Relaxed structures from a DFT study of interstitial Si at the Si core of the basal 90° Shockley partial in SiC (P63mc)

They can include metastable forms and reference structures, such as a clean host or a free molecule. Learned potentials proposed many of the starting structures, and made any amorphous part.

The defect in the dipole's cell (C448Si449), relaxed in r2SCAN:
897
Lattice="19.5527 -20.1928 -1.5565 17.7566 20.1928 1.5522 0 0 12.3107" pbc="T T T"
Si 8.974 -2.388 -0.183
C 8.89 -5.506 -0.064
C 17.598 -17.964 -0.016
Si 19.385 -17.34 -0.01
C 19.464 -15.447 -0.012
Si 15.949 -14.792 -0.018
Si 21.251 -14.822 -0.011
C 15.974 -12.903 -0.015
C 21.288 -12.92 -0.012
Si 14.209 -12.274 -0.017
Si 19.517 -12.286 -0.012
Si 24.856 -12.309 -0.018
C 14.206 -10.402 -0.016
C 19.523 -10.395 -0.01
C 24.867 -10.398 -0.012
Si 12.43 -9.793 -0.02
Si 17.744 -9.765 -0.011
Si 23.085 -9.756 -0.009
Si 28.434 -9.76 -0.015
C 12.412 -7.919 -0.022
C 17.72 -7.873 -0.008
C 23.076 -7.846 -0.004
C 28.444 -7.829 -0.01
Si 8.884 -7.355 -0.039
Si 14.171 -7.284 -0.012
Si 19.489 -7.241 -0.004
Si 24.858 -7.202 -0.004
Si 30.238 -7.206 -0.017
C 14.128 -5.407 -0.006
C 19.433 -5.352 0.002
C 24.828 -5.294 0.005
C 30.269 -5.288 -0.02
Si 10.644 -4.889 -0.019
Si 5.411 -4.814 -0.022
Si 15.872 -4.749 0
Si 21.197 -4.707 0.005
Si 32.096 -4.696 -0.012
Si 26.616 -4.629 0.003
C 10.652 -3.058 -0.006
C 5.494 -2.928 -0.019
C 15.769 -2.858 0.012
C 21.074 -2.814 0.013
C 32.198 -2.799 -0.019
C 26.558 -2.706 0.013
Si 13.985 -2.255 0.01
Si 3.795 -2.239 0.011
Si 19.255 -2.199 0.014
Si 24.66 -2.125 0.029
Si 30.428 -2.101 -0.023
C 13.778 -0.367 0.036
C 19.029 -0.315 0.025
C 36.024 -0.303 -0.005
C 24.321 -0.247 0.036
Si 17.224 0.31 0.028
C 4.061 -0.347 0.072
Si 5.936 0.243 0.124
Si 11.987 0.228 0.076
C 28.324 -0.326 1.001
Si 9.405 0.203 1.204
C 8.073 -3.03 1.364
Si 27.691 -2.114 1.443
C 8.967 2.095 1.415
C 20.243 -17.98 1.533
C 22.126 -15.466 1.529
C 16.813 -15.432 1.521
Si 23.925 -14.85 1.523
Si 18.592 -14.807 1.524
C 13.325 -12.891 1.519
C 18.627 -12.912 1.525
C 23.957 -12.939 1.522
Si 16.861 -12.28 1.523
Si 22.182 -12.294 1.527
C 11.55 -10.415 1.518
C 16.862 -10.398 1.525
C 22.193 -10.393 1.53
C 27.541 -10.408 1.523
Si 9.774 -9.81 1.514
Si 15.086 -9.776 1.524
Si 20.411 -9.76 1.53
Si 25.762 -9.753 1.527
C 9.765 -7.946 1.506
C 15.063 -7.894 1.525
C 20.392 -7.861 1.534
C 25.765 -7.83 1.533
Si 11.53 -7.327 1.523
Si 16.824 -7.256 1.531
Si 22.169 -7.223 1.536
Si 27.551 -7.184 1.532
C 6.258 -5.458 1.514
C 11.508 -5.466 1.529
C 16.77 -5.372 1.538
C 22.119 -5.328 1.542
C 27.561 -5.257 1.534
Si 8.031 -4.879 1.456
Si 13.241 -4.788 1.532
Si 18.524 -4.726 1.542
Si 23.893 -4.672 1.543
Si 29.397 -4.661 1.535
C 2.895 -2.873 1.542
C 13.165 -2.898 1.548
C 29.482 -2.768 1.531
Si 6.375 -2.36 1.527
Si 11.394 -2.312 1.529
Si 33.137 -2.176 1.53
C 33.414 -0.284 1.53
Si 35.197 0.336 1.54
Si 30.007 0.391 1.453
C 30.099 2.29 1.5
C 24.885 2.391 1.543
Si 5.187 2.797 1.545
Si 10.751 2.757 1.519
Si 26.659 2.929 1.482
Si 31.88 2.897 1.518
C 5.253 4.697 1.536
C 10.687 4.66 1.534
C 16.063 4.713 1.548
C 21.39 4.75 1.545
C 26.676 4.799 1.524
C 31.93 4.782 1.529
Si 7.059 5.308 1.51
Si 12.468 5.316 1.543
Si 17.833 5.356 1.547
Si 23.141 5.402 1.54
Si 28.429 5.448 1.526
C 7.08 7.23 1.528
C 12.443 7.227 1.543
C 17.796 7.251 1.544
C 23.116 7.281 1.537
C 28.425 7.313 1.532
Si 10.655 7.855 1.539
Si 16.011 7.87 1.545
Si 21.339 7.886 1.541
Si 26.652 7.911 1.531
C 10.659 9.773 1.543
C 16.007 9.765 1.545
C 21.329 9.764 1.54
C 26.645 9.772 1.528
Si 14.23 10.402 1.545
Si 19.558 10.395 1.543
Si 24.868 10.38 1.534
C 24.867 12.248 1.532
C 14.254 12.309 1.547
C 19.574 12.286 1.544
Si 16.043 12.928 1.547
Si 21.349 12.897 1.541
C 16.101 14.822 1.549
C 21.392 14.779 1.542
Si 17.897 15.448 1.549
C 18.406 -2.834 1.552
C 23.776 -2.776 1.551
Si 16.604 -2.217 1.554
Si 21.932 -2.174 1.553
C 11.152 -0.422 1.596
C 1.354 -0.317 1.552
C 16.38 -0.332 1.574
C 21.681 -0.29 1.561
Si 3.16 0.302 1.568
Si 14.562 0.284 1.593
Si 19.879 0.328 1.558
Si 24.964 0.536 1.587
C 3.36 2.194 1.551
C 14.376 2.178 1.557
C 19.715 2.221 1.552
Si 16.146 2.822 1.554
Si 21.457 2.866 1.551
C 18.014 17.345 1.555
Si 16.267 17.993 1.552
C 6.747 -0.524 1.76
Si 27.134 0.447 2.03
C 8.278 -0.529 2.473
Si 8.809 -2.359 2.907
Si 8.883 -7.343 3.041
C 8.879 -5.482 3.019
Si 10.618 -4.833 3.05
C 26.589 -2.629 3.022
C 30.773 -0.236 3.026
Si 32.566 0.363 3.047
Si 7.943 2.719 2.974
Si 29.301 2.962 3.044
C 7.956 4.642 3.028
C 17.582 -17.964 3.061
Si 19.375 -17.341 3.067
C 19.458 -15.448 3.065
Si 15.957 -14.781 3.06
Si 21.247 -14.822 3.065
C 15.98 -12.897 3.062
C 21.285 -12.92 3.065
Si 14.211 -12.279 3.06
Si 19.514 -12.287 3.065
Si 24.857 -12.311 3.059
C 14.208 -10.406 3.06
C 19.522 -10.395 3.068
C 24.869 -10.399 3.065
Si 12.433 -9.797 3.057
Si 17.743 -9.766 3.066
Si 23.087 -9.754 3.068
Si 28.434 -9.76 3.064
C 12.418 -7.929 3.056
C 17.72 -7.874 3.07
C 23.08 -7.841 3.073
C 28.444 -7.83 3.07
Si 14.173 -7.285 3.062
Si 19.489 -7.24 3.073
Si 24.863 -7.193 3.073
Si 30.238 -7.208 3.077
C 14.131 -5.408 3.067
C 19.434 -5.351 3.08
C 24.838 -5.276 3.077
C 30.268 -5.293 3.088
Si 5.412 -4.82 3.064
Si 15.872 -4.747 3.077
Si 21.199 -4.705 3.083
Si 32.092 -4.696 3.075
Si 26.629 -4.599 3.058
C 5.499 -2.942 3.073
C 10.575 -2.939 3.059
C 15.765 -2.855 3.088
C 21.079 -2.812 3.093
C 32.183 -2.795 3.078
Si 3.79 -2.249 3.081
Si 13.975 -2.249 3.092
Si 19.259 -2.198 3.092
Si 24.657 -2.107 3.071
Si 30.403 -2.116 3.078
C 3.977 -0.351 3.111
C 13.69 -0.367 3.148
C 19.04 -0.314 3.096
C 36.027 -0.304 3.086
C 24.274 -0.243 3.127
Si 5.769 0.24 3.147
Si 0.521 0.321 3.099
Si 17.238 0.311 3.1
Si 22.482 0.356 3.119
C 6.072 2.131 3.068
C 11.659 2.119 3.09
C 17.062 2.204 3.091
C 22.334 2.248 3.097
C 27.541 2.279 3.073
C 32.718 2.257 3.061
Si 2.496 2.831 3.093
Si 13.448 2.783 3.095
Si 18.817 2.843 3.09
Si 24.051 2.935 3.104
Si 34.497 2.871 3.069
C 13.374 4.682 3.084
C 18.736 4.73 3.085
C 24.025 4.801 3.089
C 29.298 4.82 3.061
Si 9.759 5.28 3.067
Si 15.154 5.336 3.087
Si 20.495 5.373 3.084
Si 25.783 5.425 3.065
Si 31.073 5.426 3.068
C 9.759 7.209 3.077
C 15.121 7.239 3.084
C 20.461 7.262 3.08
C 25.772 7.295 3.066
Si 7.979 7.864 3.07
Si 13.333 7.861 3.084
Si 18.681 7.878 3.082
Si 23.994 7.897 3.074
Si 29.31 7.914 3.07
C 13.333 9.767 3.084
C 18.672 9.765 3.082
C 23.986 9.765 3.073
Si 11.555 10.419 3.082
Si 16.899 10.399 3.083
Si 22.212 10.387 3.078
C 11.572 12.343 3.086
C 16.921 12.297 3.085
C 22.219 12.268 3.078
Si 13.37 12.95 3.086
Si 18.702 12.917 3.084
Si 23.992 12.866 3.071
C 13.419 14.849 3.088
C 18.758 14.806 3.087
Si 20.543 15.426 3.084
Si 15.23 15.464 3.088
C 15.344 17.362 3.092
Si 18.919 17.978 3.095
Si 11.816 0.219 3.192
Si 27.927 0.489 3.986
Si 8.341 0.212 4.295
C 8.059 -3.009 4.497
C 8.796 2.081 4.505
C 20.237 -17.979 4.606
C 22.124 -15.464 4.603
C 16.81 -15.434 4.601
Si 18.59 -14.809 4.604
Si 23.923 -14.849 4.597
C 13.327 -12.888 4.598
C 18.626 -12.913 4.604
C 23.956 -12.938 4.598
Si 16.86 -12.281 4.603
Si 22.181 -12.295 4.602
C 11.551 -10.414 4.594
C 16.861 -10.398 4.605
C 22.193 -10.394 4.605
C 27.54 -10.41 4.599
Si 9.774 -9.812 4.588
Si 15.085 -9.776 4.601
Si 20.411 -9.76 4.607
Si 25.762 -9.753 4.604
C 9.766 -7.948 4.579
C 15.062 -7.893 4.603
C 20.393 -7.86 4.611
C 25.762 -7.83 4.61
Si 11.528 -7.325 4.586
Si 16.823 -7.256 4.608
Si 22.17 -7.222 4.613
Si 27.546 -7.178 4.607
C 6.259 -5.464 4.596
C 11.507 -5.46 4.582
C 16.769 -5.372 4.615
C 22.125 -5.325 4.619
C 27.537 -5.241 4.613
Si 8.022 -4.87 4.555
Si 13.247 -4.799 4.606
Si 18.523 -4.726 4.619
Si 23.904 -4.667 4.622
Si 29.344 -4.609 4.615
C 2.897 -2.867 4.622
C 13.18 -2.92 4.619
C 18.404 -2.834 4.627
C 23.807 -2.767 4.628
C 29.347 -2.634 4.619
Si 11.414 -2.365 4.629
Si 6.379 -2.3 4.609
Si 16.605 -2.217 4.627
Si 21.943 -2.169 4.635
Si 33.133 -2.176 4.61
C 1.369 -0.318 4.646
C 16.393 -0.332 4.635
C 21.66 -0.292 4.649
C 33.362 -0.281 4.607
Si 14.587 0.286 4.647
Si 19.869 0.328 4.64
Si 35.168 0.338 4.615
Si 30.068 0.53 4.57
C 3.374 2.188 4.635
C 14.391 2.18 4.629
C 19.706 2.221 4.632
C 24.938 2.282 4.631
C 30.159 2.383 4.596
Si 10.682 2.684 4.602
Si 5.207 2.782 4.629
Si 16.154 2.825 4.629
Si 21.449 2.865 4.635
Si 31.91 2.94 4.604
Si 26.646 2.964 4.624
C 10.654 4.62 4.613
C 5.26 4.687 4.616
C 16.067 4.715 4.624
C 21.387 4.752 4.623
C 26.664 4.819 4.602
C 31.947 4.808 4.608
Si 7.066 5.295 4.589
Si 12.451 5.296 4.62
Si 17.836 5.357 4.624
Si 23.134 5.418 4.619
Si 28.429 5.436 4.608
C 7.082 7.222 4.605
C 12.436 7.216 4.62
C 17.797 7.252 4.621
C 23.112 7.291 4.613
C 28.427 7.306 4.608
Si 10.653 7.855 4.616
Si 16.013 7.87 4.622
Si 21.337 7.89 4.618
Si 26.652 7.908 4.604
C 10.659 9.773 4.62
C 16.008 9.765 4.622
C 21.327 9.766 4.617
C 26.645 9.769 4.603
Si 14.231 10.404 4.622
Si 19.557 10.396 4.62
Si 24.869 10.381 4.61
C 14.254 12.31 4.624
C 19.573 12.286 4.622
C 24.868 12.252 4.608
Si 16.043 12.929 4.624
Si 21.348 12.896 4.619
C 16.101 14.823 4.627
C 21.391 14.777 4.621
Si 17.898 15.449 4.627
C 18.014 17.347 4.634
Si 16.266 17.993 4.632
Si 27.372 -2.087 4.664
C 6.596 -0.404 4.689
Si 3.187 0.297 4.67
Si 25.043 0.382 4.715
C 11.022 -0.535 4.84
C 26.751 -0.321 4.998
C 9.482 -0.556 5.516
Si 8.975 -2.388 5.972
C 17.588 -17.965 6.138
Si 19.379 -17.342 6.145
C 19.461 -15.449 6.143
Si 15.944 -14.795 6.139
Si 21.249 -14.823 6.143
C 15.973 -12.905 6.141
C 21.287 -12.921 6.142
Si 14.209 -12.275 6.138
Si 19.516 -12.287 6.142
Si 24.855 -12.31 6.136
C 14.206 -10.403 6.138
C 19.522 -10.396 6.144
C 24.867 -10.399 6.142
Si 12.43 -9.792 6.134
Si 17.744 -9.765 6.143
Si 23.084 -9.757 6.146
Si 28.434 -9.762 6.139
C 12.411 -7.918 6.133
C 17.72 -7.874 6.146
C 28.444 -7.833 6.143
Si 8.884 -7.355 6.116
Si 14.171 -7.284 6.142
Si 30.237 -7.208 6.14
C 8.89 -5.506 6.091
C 14.129 -5.407 6.149
C 30.265 -5.292 6.138
Si 10.645 -4.889 6.136
Si 5.412 -4.814 6.133
Si 32.088 -4.694 6.145
C 10.652 -3.058 6.149
C 5.495 -2.928 6.137
C 32.176 -2.792 6.142
Si 30.393 -2.118 6.142
C 30.713 -0.231 6.137
Si 32.53 0.367 6.146
C 11.686 2.12 6.146
C 32.71 2.256 6.147
Si 7.955 2.723 6.092
Si 29.275 2.965 6.142
C 7.96 4.645 6.127
C 24.021 4.806 6.147
C 29.302 4.83 6.149
Si 9.76 5.283 6.147
Si 25.775 5.446 6.143
Si 31.071 5.43 6.149
C 25.768 7.311 6.141
Si 7.979 7.863 6.147
Si 29.312 7.917 6.147
Si 23.992 12.863 6.149
C 23.074 -7.849 6.151
Si 19.489 -7.241 6.15
Si 24.855 -7.205 6.152
C 19.432 -5.353 6.156
C 24.824 -5.301 6.161
Si 15.873 -4.749 6.155
Si 21.197 -4.708 6.159
Si 26.615 -4.643 6.182
C 15.77 -2.858 6.166
C 21.072 -2.816 6.166
C 26.554 -2.739 6.226
Si 13.986 -2.255 6.165
Si 3.796 -2.239 6.166
Si 19.254 -2.198 6.167
Si 24.633 -2.115 6.205
C 13.779 -0.367 6.19
C 4.063 -0.347 6.227
C 19.022 -0.314 6.176
C 24.23 -0.263 6.248
C 36.007 -0.303 6.155
Si 11.988 0.228 6.231
Si 0.503 0.322 6.17
Si 17.221 0.31 6.18
Si 22.479 0.345 6.204
C 6.103 2.14 6.184
C 17.056 2.204 6.172
C 22.333 2.245 6.169
C 27.521 2.394 6.154
Si 2.491 2.833 6.167
Si 13.461 2.794 6.159
Si 18.812 2.842 6.171
Si 24.052 2.934 6.162
Si 34.492 2.869 6.154
C 13.379 4.688 6.16
C 18.734 4.731 6.164
Si 15.157 5.339 6.161
Si 20.494 5.374 6.162
C 9.76 7.211 6.154
C 15.123 7.24 6.16
C 20.46 7.263 6.158
Si 13.334 7.859 6.158
Si 18.681 7.878 6.16
Si 23.991 7.904 6.15
C 13.335 9.765 6.159
C 18.672 9.765 6.16
C 23.984 9.77 6.15
Si 11.557 10.413 6.16
Si 16.899 10.399 6.161
Si 22.211 10.389 6.155
C 11.577 12.33 6.164
C 16.92 12.297 6.163
C 22.218 12.269 6.156
Si 13.372 12.947 6.164
Si 18.702 12.918 6.162
C 13.422 14.848 6.167
C 18.757 14.808 6.165
Si 20.543 15.429 6.163
Si 15.23 15.465 6.166
C 15.341 17.365 6.169
Si 18.92 17.979 6.176
Si 5.938 0.242 6.279
Si 27.137 0.592 6.499
Si 9.405 0.203 7.359
C 8.074 -3.03 7.519
Si 8.031 -4.879 7.612
C 8.967 2.095 7.571
C 20.243 -17.98 7.685
C 22.126 -15.466 7.684
C 16.813 -15.432 7.677
Si 23.925 -14.851 7.677
Si 18.591 -14.807 7.679
C 13.326 -12.886 7.675
C 18.627 -12.912 7.68
C 23.957 -12.939 7.677
Si 16.861 -12.279 7.678
Si 22.182 -12.295 7.681
C 11.55 -10.41 7.674
C 16.862 -10.397 7.68
C 22.192 -10.396 7.684
C 27.541 -10.41 7.678
Si 9.773 -9.809 7.67
Si 15.086 -9.776 7.678
Si 20.409 -9.763 7.685
Si 25.761 -9.757 7.682
C 9.765 -7.945 7.662
C 15.063 -7.894 7.68
C 20.389 -7.864 7.689
C 25.762 -7.837 7.689
Si 11.529 -7.327 7.678
Si 16.824 -7.257 7.686
Si 22.164 -7.229 7.691
Si 27.552 -7.197 7.689
C 6.259 -5.458 7.67
C 11.509 -5.466 7.684
C 16.77 -5.372 7.693
C 22.111 -5.337 7.698
C 27.56 -5.286 7.695
Si 13.241 -4.788 7.687
Si 18.524 -4.726 7.697
Si 23.884 -4.684 7.699
Si 29.385 -4.661 7.691
C 2.895 -2.872 7.696
C 13.166 -2.898 7.703
C 18.406 -2.834 7.707
C 23.752 -2.799 7.71
C 29.456 -2.76 7.692
Si 6.376 -2.36 7.682
Si 11.395 -2.312 7.684
Si 16.604 -2.217 7.709
Si 21.921 -2.173 7.71
Si 33.121 -2.176 7.689
Si 27.649 -2.114 7.701
C 1.355 -0.318 7.704
C 16.379 -0.331 7.73
C 21.633 -0.296 7.723
C 33.354 -0.281 7.686
Si 3.16 0.302 7.722
Si 14.562 0.284 7.748
Si 19.86 0.327 7.716
Si 35.166 0.336 7.693
Si 29.903 0.406 7.692
C 3.36 2.194 7.705
C 14.375 2.178 7.712
C 19.708 2.222 7.709
C 30.085 2.29 7.678
C 24.9 2.414 7.71
Si 5.187 2.797 7.7
Si 10.751 2.757 7.674
Si 16.146 2.822 7.71
Si 21.454 2.864 7.708
Si 31.862 2.895 7.686
Si 26.639 3.041 7.683
C 5.252 4.697 7.691
C 10.687 4.66 7.689
C 16.063 4.713 7.703
C 21.388 4.751 7.701
C 31.925 4.78 7.688
C 26.659 4.881 7.688
Si 7.059 5.308 7.665
Si 12.468 5.316 7.698
Si 17.833 5.356 7.702
Si 23.139 5.407 7.696
Si 28.429 5.462 7.685
C 7.08 7.23 7.683
C 12.444 7.227 7.698
C 17.796 7.251 7.7
C 23.116 7.286 7.692
C 28.429 7.324 7.686
Si 10.655 7.854 7.695
Si 16.012 7.87 7.7
Si 21.339 7.888 7.696
Si 26.65 7.915 7.684
C 10.659 9.772 7.698
C 16.007 9.765 7.7
C 21.328 9.766 7.695
C 26.644 9.775 7.682
Si 14.23 10.402 7.7
Si 19.558 10.396 7.698
Si 24.867 10.382 7.688
C 24.867 12.249 7.687
C 14.253 12.31 7.703
C 19.573 12.286 7.699
Si 16.043 12.929 7.702
Si 21.349 12.898 7.696
C 16.099 14.824 7.705
C 21.393 14.779 7.697
Si 17.896 15.449 7.705
C 18.009 17.347 7.711
Si 16.26 17.994 7.709
C 11.153 -0.422 7.751
C 28.169 -0.258 7.75
Si 25.114 0.56 7.768
C 6.748 -0.524 7.915
C 8.279 -0.529 8.629
Si 27.137 0.556 9.044
Si 8.809 -2.359 9.062
Si 7.943 2.719 9.129
C 17.592 -17.963 9.214
Si 19.38 -17.339 9.221
C 19.461 -15.447 9.219
Si 15.961 -14.776 9.216
Si 21.248 -14.821 9.22
C 15.983 -12.893 9.218
C 21.286 -12.92 9.22
Si 14.213 -12.275 9.214
Si 19.515 -12.287 9.22
Si 24.857 -12.312 9.215
C 14.208 -10.404 9.216
C 19.521 -10.396 9.223
C 24.868 -10.401 9.221
Si 12.433 -9.796 9.213
Si 17.743 -9.766 9.221
Si 23.085 -9.758 9.224
Si 28.435 -9.763 9.22
C 12.418 -7.928 9.212
C 17.719 -7.875 9.225
C 23.075 -7.849 9.229
C 28.446 -7.837 9.228
Si 8.883 -7.342 9.197
Si 14.173 -7.285 9.218
Si 19.488 -7.242 9.228
Si 24.857 -7.204 9.228
Si 30.237 -7.207 9.232
C 8.879 -5.482 9.174
C 14.131 -5.408 9.223
C 19.431 -5.354 9.236
C 24.825 -5.297 9.233
C 30.265 -5.289 9.242
Si 5.412 -4.82 9.219
Si 10.618 -4.833 9.205
Si 15.872 -4.747 9.232
Si 21.195 -4.709 9.239
Si 32.088 -4.691 9.231
Si 26.614 -4.632 9.21
C 5.5 -2.942 9.228
C 10.575 -2.938 9.214
C 15.765 -2.854 9.244
C 32.177 -2.788 9.237
C 26.552 -2.708 9.178
Si 3.79 -2.249 9.236
Si 13.976 -2.248 9.248
Si 19.255 -2.198 9.249
Si 24.621 -2.117 9.222
Si 30.393 -2.103 9.241
C 24.224 -0.273 9.248
C 36.027 -0.304 9.226
C 30.721 -0.219 9.236
Si 0.521 0.321 9.246
Si 22.478 0.342 9.249
Si 32.534 0.369 9.231
C 6.072 2.131 9.223
C 11.659 2.119 9.245
C 17.06 2.205 9.248
C 22.333 2.244 9.249
C 32.719 2.258 9.219
C 27.514 2.381 9.204
Si 2.496 2.831 9.247
Si 18.814 2.843 9.246
Si 34.496 2.87 9.226
Si 29.273 2.964 9.214
C 7.956 4.642 9.183
C 13.374 4.681 9.24
C 18.735 4.731 9.241
C 24.019 4.813 9.247
C 29.297 4.833 9.219
Si 9.759 5.279 9.223
Si 15.154 5.335 9.242
Si 20.495 5.374 9.239
Si 31.07 5.431 9.226
Si 25.771 5.46 9.229
C 9.759 7.208 9.232
C 15.121 7.239 9.239
C 20.461 7.263 9.236
C 25.765 7.322 9.227
Si 7.98 7.863 9.226
Si 13.333 7.86 9.239
Si 18.681 7.878 9.237
Si 23.989 7.908 9.231
Si 29.312 7.921 9.225
C 13.333 9.767 9.239
C 18.672 9.765 9.237
C 23.982 9.773 9.229
Si 11.554 10.418 9.238
Si 16.899 10.399 9.238
Si 22.21 10.391 9.233
C 11.571 12.343 9.242
C 16.921 12.297 9.24
C 22.218 12.271 9.234
Si 18.702 12.917 9.239
Si 23.991 12.867 9.226
Si 13.369 12.951 9.242
C 18.758 14.807 9.241
C 13.415 14.852 9.244
Si 20.543 15.426 9.239
Si 15.226 15.467 9.244
C 15.333 17.367 9.247
Si 18.919 17.978 9.249
C 21.071 -2.816 9.251
C 3.978 -0.351 9.265
C 13.691 -0.367 9.304
C 19.031 -0.314 9.258
Si 5.77 0.24 9.302
Si 11.816 0.219 9.347
Si 17.234 0.311 9.259
Si 13.448 2.782 9.251
Si 24.05 2.94 9.252
Si 8.341 0.212 10.45
Si 9.774 -9.81 10.745
C 9.766 -7.947 10.735
Si 11.528 -7.324 10.742
C 11.507 -5.46 10.738
Si 8.022 -4.87 10.711
C 8.059 -3.009 10.652
Si 27.368 -2.076 10.741
C 26.826 -0.268 10.663
C 33.404 -0.283 10.745
C 8.796 2.081 10.66
C 30.175 2.409 10.746
Si 26.659 2.993 10.735
Si 7.066 5.295 10.745
C 20.241 -17.978 10.761
C 22.125 -15.464 10.758
C 16.818 -15.429 10.756
Si 18.595 -14.806 10.76
Si 23.924 -14.849 10.753
C 13.329 -12.881 10.754
C 18.628 -12.911 10.76
C 23.956 -12.938 10.754
Si 16.862 -12.279 10.759
Si 22.182 -12.295 10.759
C 11.55 -10.414 10.752
C 16.862 -10.397 10.761
C 22.192 -10.395 10.762
C 27.54 -10.411 10.756
Si 15.086 -9.775 10.757
Si 20.41 -9.761 10.762
Si 25.762 -9.755 10.76
C 15.062 -7.892 10.759
C 20.392 -7.861 10.767
C 25.762 -7.833 10.766
Si 16.823 -7.257 10.764
Si 22.168 -7.224 10.768
Si 27.547 -7.182 10.763
C 6.259 -5.464 10.751
C 16.769 -5.372 10.771
C 22.121 -5.328 10.775
C 27.538 -5.25 10.764
Si 13.247 -4.799 10.762
Si 18.523 -4.727 10.775
Si 23.899 -4.674 10.777
Si 29.343 -4.603 10.767
C 2.898 -2.867 10.777
C 13.18 -2.92 10.775
C 18.403 -2.835 10.786
C 23.796 -2.775 10.791
C 29.344 -2.622 10.767
Si 11.414 -2.365 10.785
Si 6.379 -2.3 10.764
Si 16.605 -2.218 10.785
Si 21.938 -2.173 10.786
Si 33.146 -2.174 10.761
C 6.596 -0.404 10.844
C 1.37 -0.318 10.796
C 16.392 -0.332 10.794
C 21.665 -0.294 10.803
Si 3.188 0.297 10.823
Si 14.587 0.286 10.805
Si 19.87 0.327 10.798
Si 35.188 0.337 10.76
Si 25.075 0.389 10.768
Si 30.039 0.551 10.802
C 3.375 2.188 10.789
C 14.391 2.18 10.785
C 19.707 2.221 10.787
C 24.948 2.292 10.774
Si 10.682 2.684 10.758
Si 5.207 2.782 10.784
Si 16.154 2.825 10.785
Si 21.449 2.865 10.78
Si 31.919 2.948 10.756
C 10.654 4.62 10.768
C 5.26 4.687 10.771
C 16.067 4.715 10.78
C 21.386 4.752 10.779
C 26.658 4.846 10.757
C 31.954 4.817 10.765
Si 12.451 5.296 10.775
Si 17.835 5.357 10.78
Si 23.133 5.422 10.774
Si 28.426 5.453 10.757
C 7.082 7.222 10.761
C 12.436 7.216 10.775
C 17.797 7.252 10.777
C 23.111 7.295 10.772
C 28.426 7.318 10.762
Si 10.654 7.854 10.772
Si 16.013 7.87 10.777
Si 21.336 7.892 10.774
Si 26.65 7.915 10.765
C 10.66 9.771 10.775
C 16.008 9.765 10.777
C 21.326 9.768 10.773
C 26.644 9.774 10.763
Si 14.231 10.404 10.777
Si 19.557 10.397 10.776
Si 24.868 10.384 10.766
C 14.254 12.31 10.778
C 19.572 12.286 10.777
C 24.868 12.254 10.764
Si 16.044 12.929 10.778
Si 21.348 12.897 10.774
C 16.101 14.824 10.78
C 21.391 14.778 10.776
Si 17.898 15.449 10.781
C 18.014 17.347 10.787
Si 16.266 17.994 10.785
C 11.022 -0.535 10.995
C 9.481 -0.556 11.671
Si 27.963 0.565 11.758
C 27.557 2.356 12.227
Si 7.954 2.723 12.248
C 30.877 -0.234 12.276
Si 0.511 0.323 12.323
Si 22.502 0.355 12.328
Si 32.614 0.366 12.291
C 6.103 2.14 12.34
C 11.685 2.12 12.301
C 17.058 2.204 12.328
C 22.338 2.247 12.317
C 32.735 2.261 12.297
Si 2.493 2.834 12.322
Si 13.461 2.794 12.314
Si 18.814 2.842 12.325
Si 24.052 2.937 12.295
Si 34.507 2.875 12.307
Si 29.298 3.003 12.274
C 7.96 4.645 12.283
C 13.379 4.688 12.315
C 18.734 4.73 12.32
C 24.024 4.804 12.301
C 29.307 4.852 12.3
Si 9.76 5.283 12.302
Si 15.157 5.339 12.317
Si 20.494 5.373 12.317
Si 25.781 5.434 12.3
Si 31.079 5.44 12.301
C 9.76 7.21 12.309
C 15.123 7.24 12.316
C 20.46 7.262 12.314
C 25.771 7.303 12.306
Si 7.98 7.863 12.303
Si 13.334 7.859 12.313
Si 18.681 7.878 12.316
Si 23.993 7.901 12.309
Si 29.312 7.917 12.303
C 13.335 9.765 12.314
C 18.672 9.765 12.315
C 23.985 9.768 12.307
Si 11.557 10.414 12.315
Si 16.899 10.399 12.316
Si 22.212 10.388 12.311
C 11.578 12.332 12.319
C 16.921 12.297 12.317
C 22.219 12.268 12.311
Si 13.373 12.947 12.318
Si 18.702 12.917 12.317
Si 23.992 12.864 12.305
C 13.424 14.847 12.319
C 18.758 14.808 12.319
Si 20.543 15.429 12.318
Si 15.233 15.464 12.32
C 15.35 17.361 12.322
Si 18.921 17.979 12.33
